HfRuBr6 (P-31m)

This crystal was derived from HfRuI6 (P-31m; itself a constructed crystal) by replacing I by Br.

The geometry is from r2SCAN+rVV10 (VASP, 450 eV cutoff) under symmetry constraints. Single-point runs followed with the hybrid HSE06 (Quantum ESPRESSO) and the hybrid B1WC (VASP). Values from rev-vdW-DF2 (Quantum ESPRESSO) follow a separate relaxation.

Computing times, on virtual CPUs of a shared Intel Xeon server
Method | k-points | One run
r2SCAN+rVV10 (VASP) | 4×4×4 | not given
rev-vdW-DF2 (Quantum ESPRESSO) | 4×4×4 | 1.9 min on 8 CPUs
r2SCAN (VASP) | 4×4×4 | not given
TASK (GPAW) | 4×4×4 | not given
B1WC (VASP) | 2×2×2 | not given
HSE06 (Quantum ESPRESSO) | 2×2×2 | 6.2 min on 2 CPUs
One run is the wall time to compute the 8-atom cell from scratch, at fixed geometry with those k-points, plus any analysis of its bands, orbitals and charges, which differs between methods.

The formation energy's elemental references include the Br2 molecule. B1WC is a global hybrid on the Wu-Cohen GGA, made for ferroelectric oxides.

The crystal is trigonal (P-31m). Its primitive cell in extended XYZ format, in Å:
8
Lattice="6.5887 0 0 -3.2944 5.706 0 0 0 6.0483" pbc="T T T"
Ru 0 0 3.024
Br 2.086 0 1.564
Br 4.502 0 4.484
Br -1.043 1.807 1.564
Br -2.251 3.899 4.484
Br 2.251 3.899 1.564
Br 1.043 1.807 4.484
Hf 0 0 0

Property | r2SCAN+rVV10 | HSE06 | rev-vdW-DF2 | B1WC
Band gap (eV) | 1.76 | 2.73 | 1.34 | 2.83
Formation energy (eV/atom) | −1.346 | n/a | −1.206 | n/a
Volume per atom (Å³) | 28.42 | n/a | 28.81 | n/a
Bulk modulus (GPa) | 16 | n/a | 14 | n/a
Shear modulus (GPa) | 10 | n/a | 9 | n/a

In r2SCAN+rVV10 the gap is direct; the valence edge is mainly Ru d; the conduction edge is mainly Ru d and Hf d. Local-orbital LDA in the program SIESTA disagrees on the volume per atom, giving 25.85 Å³.

At 0 K, rev-vdW-DF2 in the program VASP finds it unstable, with imaginary vibration at the zone centre (down to 33i cm⁻¹).